Relaxed surfaces of CsVO3 (Pbcm)

Miller indices refer to the conventional cell with roughly a = 5.4 Å, b = 11.3 Å, c = 5.8 Å. A slab's termination, or an adsorbate's site, needn't be the most stable one. Unless it was free, the lattice is the bulk crystal's, which may come from another functional.

A (010) slab (4 Cs, 12 O and 4 V atoms), relaxed in r2SCAN:
20
Lattice="5.4576 0 0 0 5.7825 0 0 0 27.3329" pbc="T T F"
O 3.109 1.446 8.177
Cs 5.062 4.337 8.719
O 0.79 1.446 9.526
V 2.427 1.446 9.653
O 2.988 2.906 10.569
O 2.988 5.767 10.569
V 2.471 4.337 11.535
O 0.838 4.337 11.736
Cs 4.977 1.446 12.485
O 3.217 4.337 12.99
O 2.241 1.446 14.343
Cs 0.481 4.337 14.848
O 4.62 1.446 15.597
V 2.987 1.446 15.797
O 2.469 0.015 16.764
O 2.469 2.876 16.764
V 3.031 4.337 17.68
O 4.668 4.337 17.807
Cs 0.396 1.446 18.614
O 2.349 4.337 19.156

A (130) slab (16 Cs, 48 O and 16 V atoms), relaxed in r2SCAN with the first 44 atoms held:
80
Lattice="5.7825 0 0 0 20.4788 0 0 0 32.2809" pbc="T T F"
O 4.337 20.009 12.501
V 4.337 9.189 12.643
V 1.446 15.653 13.082
O 1.446 4.833 13.223
O 0 16.63 13.547
O 2.891 16.63 13.547
O 1.446 2.195 13.695
Cs 1.446 19.383 13.822
O 1.446 14.211 13.87
Cs 4.337 12.769 14.104
O 4.337 9.443 14.256
V 1.446 3.674 14.388
V 4.337 16.804 14.614
O 1.446 11.035 14.746
Cs 1.446 7.71 14.899
O 4.337 6.268 15.132
Cs 4.337 1.096 15.181
O 4.337 18.283 15.308
O 0 3.849 15.456
O 2.891 3.849 15.456
O 4.337 15.645 15.78
V 4.337 4.826 15.921
V 1.446 11.29 16.36
O 1.446 0.47 16.501
O 0 12.266 16.825
O 2.891 12.266 16.825
O 1.446 18.311 16.973
O 1.446 9.848 17.149
Cs 1.446 15.02 17.1
Cs 4.337 8.405 17.382
O 4.337 5.08 17.535
V 1.446 19.79 17.667
V 4.337 12.441 17.893
O 1.446 6.672 18.025
Cs 1.446 3.347 18.177
O 4.337 1.904 18.41
Cs 4.337 17.211 18.459
O 4.337 13.92 18.586
O 0 19.964 18.734
O 2.891 19.964 18.734
O 4.337 11.282 19.058
V 4.337 0.462 19.199
V 1.446 6.926 19.638
O 1.446 16.585 19.78
O 1.446 19.27 8.403
V 1.446 19.809 9.914
O 1.446 9.125 9.977
O 0.001 0.391 10.249
O 2.89 0.391 10.249
O 1.446 6.463 10.509
Cs 1.446 3.071 10.677
Cs 4.337 17.256 10.712
O 1.446 18.519 10.941
V 1.446 7.985 11.126
V 4.337 0.625 11.26
Cs 1.446 11.809 11.356
O 1.446 15.323 11.482
O 4.337 2.19 11.812
O 4.337 10.667 11.897
Cs 4.337 5.487 12.003
O 2.894 8.205 12.212
O 5.779 8.205 12.212
O 0.003 7.91 20.069
O 2.888 7.91 20.069
Cs 1.446 10.628 20.278
O 1.446 5.448 20.384
O 1.446 13.926 20.468
O 4.337 0.792 20.799
Cs 4.337 4.307 20.925
V 1.446 15.49 21.021
V 4.337 8.131 21.154
O 4.337 18.075 21.34
Cs 4.337 13.044 21.604
Cs 1.446 19.339 21.569
O 4.337 9.653 21.772
O 2.893 15.725 22.032
O 5.781 15.725 22.032
O 4.337 6.991 22.304
V 4.337 16.786 22.366
O 4.337 17.324 23.878
